Relaxed crystal structures

Nb4Si3 (I4/mcm), relaxed in r2SCAN:
{"group": "I4/mcm", "cell": {"a": 6.298, "c": 12.291}, "sites": [["Nb", "16l", 0.1703, 0.6703, 0.1511], ["Si", "4a", 0, 0, 0.25], ["Si", "8h", 0.3654, 0.8654, 0]]}

Nb4Si3 (Pnma), relaxed in r2SCAN:
{"group": "Pnma", "cell": {"a": 6.652, "b": 19.751, "c": 6.748}, "sites": [["Nb", "8d", 0.0033, 0.0608, 0.1729], ["Nb", "8d", 0.6638, 0.0799, 0.8248], ["Nb", "8d", 0.3371, 0.162, -0.0014], ["Nb", "4c", 0.0074, 0.25, 0.175], ["Nb", "4c", 0.6623, 0.25, 0.8382], ["Si", "8d", 0.8287, 0.024, 0.5344], ["Si", "8d", 0.2087, 0.1579, 0.364], ["Si", "8d", 0.4613, 0.1634, 0.6187]]}

Nb4Si3 (C2/c), relaxed in r2SCAN:
{"group": "C2/c", "cell": {"a": 50.677, "b": 6.669, "c": 6.578, "beta": 92.5}, "sites": [["Nb", "8f", 0.2271, 0.9247, 0.996], ["Nb", "8f", 0.2183, 0.5784, 0.327], ["Nb", "8f", 0.186, 0.7485, 0.6421], ["Nb", "8f", 0.1539, 0.5783, 0.306], ["Nb", "8f", 0.1451, 0.9246, 0.9691], ["Nb", "8f", 0.098, 0.5762, 0.9504], ["Nb", "8f", 0.0906, 0.9245, 0.6105], ["Nb", "8f", 0.0582, 0.752, 0.2719], ["Nb", "8f", 0.0236, 0.58, 0.9242], ["Nb", "8f", 0.0236, 0.9125, 0.5918], ["Si", "8f", 0.2404, 0.285, 0.1707], ["Si", "8f", 0.186, 0.1022, 0.7796], ["Si", "8f", 0.186, 0.3541, 0.5191], ["Si", "8f", 0.1317, 0.2854, 0.1352], ["Si", "8f", 0.1127, 0.2163, 0.783], ["Si", "8f", 0.0595, 0.3864, 0.1431], ["Si", "8f", 0.0575, 0.1304, 0.3973], ["Si", "4e", 0, 0.7531, 0.25]]}

Nb4Si3 (Cmcm), relaxed in r2SCAN:
{"group": "Cmcm", "cell": {"a": 3.596, "b": 9.568, "c": 12.975}, "sites": [["Nb", "8f", 0, 0.3153, 0.1068], ["Nb", "4c", 0, 0.0323, 0.25], ["Nb", "4a", 0, 0, 0], ["Si", "4c", 0, 0.7617, 0.25], ["Si", "8f", 0, 0.608, 0.1091]]}

Nb6Si5 (Ibam), no spin, relaxed in r2SCAN:
{"group": "Ibam", "cell": {"a": 16.785, "b": 7.928, "c": 5.195}, "sites": [["Nb", "8j", 0.1433, 0.1173, 0], ["Nb", "8j", 0.4366, 0.2476, 0], ["Nb", "8f", 0.3099, 0, 0.25], ["Si", "8j", 0.2863, 0.2975, 0], ["Si", "8j", 0.0627, 0.4146, 0], ["Si", "4a", 0, 0, 0.25]]}

Nb4Si3 (I4/mcm), relaxed in r2SCAN:
{"group": "I4/mcm", "cell": {"a": 6.634, "c": 50.379}, "sites": [["Nb", "16l", 0.1686, 0.6686, 0.0376], ["Nb", "8f", 0, 0, 0.0754], ["Nb", "16l", 0.1659, 0.6659, 0.1089], ["Nb", "16l", 0.3334, 0.8334, 0.1564], ["Nb", "8f", 0, 0, 0.1915], ["Nb", "16l", 0.3336, 0.8336, 0.2262], ["Si", "8h", 0.3696, 0.8696, 0], ["Si", "8f", 0, 0, 0.0223], ["Si", "16l", 0.3721, 0.8721, 0.074], ["Si", "8f", 0, 0, 0.1327], ["Si", "16l", 0.1286, 0.6286, 0.1913], ["Si", "4a", 0, 0, 0.25]]}

Nb4Si3 (C2/c), relaxed in r2SCAN:
{"group": "C2/c", "cell": {"a": 31.045, "b": 6.577, "c": 6.55, "beta": 95.7}, "sites": [["Nb", "8f", 0.0388, 0.5814, 0.1016], ["Nb", "8f", 0.0389, 0.9151, 0.4349], ["Nb", "8f", 0.0969, 0.7507, 0.7944], ["Nb", "8f", 0.1507, 0.9266, 0.4886], ["Nb", "8f", 0.157, 0.5758, 0.1603], ["Nb", "8f", 0.2351, 0.9304, 0.1808], ["Si", "4e", 0, 0.7519, 0.75], ["Si", "8f", 0.0969, 0.3825, 0.9231], ["Si", "8f", 0.0951, 0.1273, 0.6672], ["Si", "8f", 0.1901, 0.2344, 0.3431], ["Si", "8f", 0.2135, 0.3208, 0.9883]]}

Nb4Si3 (C2/c), relaxed in r2SCAN:
{"group": "C2/c", "cell": {"a": 11.506, "b": 6.318, "c": 6.229, "beta": 97.8}, "sites": [["Nb", "8f", 0.0957, 0.9134, 0.616], ["Nb", "8f", 0.1346, 0.5752, 0.9598], ["Si", "8f", 0.2172, 0.2064, 0.8109], ["Si", "4e", 0, 0.7203, 0.25]]}

Nb4Si3 (I-43d), relaxed in r2SCAN:
{"group": "I-43d", "cell": {"a": 7.698}, "sites": [["Nb", "16c", 0.0734, 0.0734, 0.0734], ["Si", "12a", 0.375, 0, 0.25]]}

NbSi (Pnma), no spin, relaxed in r2SCAN:
{"group": "Pnma", "cell": {"a": 6.513, "b": 3.757, "c": 5.023}, "sites": [["Nb", "4c", 0.1782, 0.25, 0.1281], ["Si", "4c", 0.0435, 0.25, 0.6393]]}

Nb4Si3 (C2/c), relaxed in r2SCAN:
{"group": "C2/c", "cell": {"a": 51.38, "b": 6.628, "c": 6.582, "beta": 98.53}, "sites": [["Nb", "8f", 0.0236, 0.5834, 0.1105], ["Nb", "8f", 0.0236, 0.9166, 0.4435], ["Nb", "8f", 0.0582, 0.7503, 0.8177], ["Nb", "8f", 0.0933, 0.5783, 0.1859], ["Nb", "8f", 0.0932, 0.9186, 0.5307], ["Nb", "8f", 0.1291, 0.75, 0.8993], ["Nb", "8f", 0.1608, 0.9278, 0.6055], ["Nb", "8f", 0.1656, 0.5754, 0.2784], ["Nb", "8f", 0.2134, 0.9305, 0.3142], ["Nb", "8f", 0.2289, 0.5753, 0.9776], ["Si", "4e", 0, 0.7497, 0.75], ["Si", "8f", 0.0582, 0.3783, 0.945], ["Si", "8f", 0.0582, 0.1219, 0.6899], ["Si", "8f", 0.1288, 0.3825, 0.0273], ["Si", "8f", 0.1275, 0.1283, 0.7721], ["Si", "8f", 0.1846, 0.2277, 0.4677], ["Si", "8f", 0.199, 0.314, 0.1237], ["Si", "8f", 0.2439, 0.2048, 0.1725]]}

Nb4Si3 (P21/c), relaxed in r2SCAN:
{"group": "P2_1/c", "cell": {"a": 20.092, "b": 6.668, "c": 6.639, "beta": 95.06}, "sites": [["Nb", "4e", 0.0001, 0.1708, 0.1732], ["Nb", "4e", 0.089, 0.5003, 0.0236], ["Nb", "4e", 0.1763, 0.6695, 0.3743], ["Nb", "4e", 0.1769, 0.1723, 0.2201], ["Nb", "4e", 0.2676, 0.0001, 0.572], ["Nb", "4e", 0.3479, 0.6775, 0.4248], ["Nb", "4e", 0.358, 0.1756, 0.2565], ["Nb", "4e", 0.4774, 0.6805, 0.8067], ["Si", "4e", 0.0883, 0.1278, 0.8969], ["Si", "4e", 0.0882, 0.6273, 0.6504], ["Si", "4e", 0.2634, 0.6219, 0.6964], ["Si", "4e", 0.2661, 0.1313, 0.9432], ["Si", "4e", 0.4086, 0.5172, 0.1039], ["Si", "4e", 0.444, 0.0703, 0.9794]]}

Nb3Si2 (P4/mbm), no spin, relaxed in r2SCAN:
{"group": "P4/mbm", "cell": {"a": 6.732, "c": 3.503}, "sites": [["Nb", "2a", 0, 0, 0], ["Nb", "4h", 0.1718, 0.6718, 0.5], ["Si", "4g", 0.3729, 0.8729, 0]]}
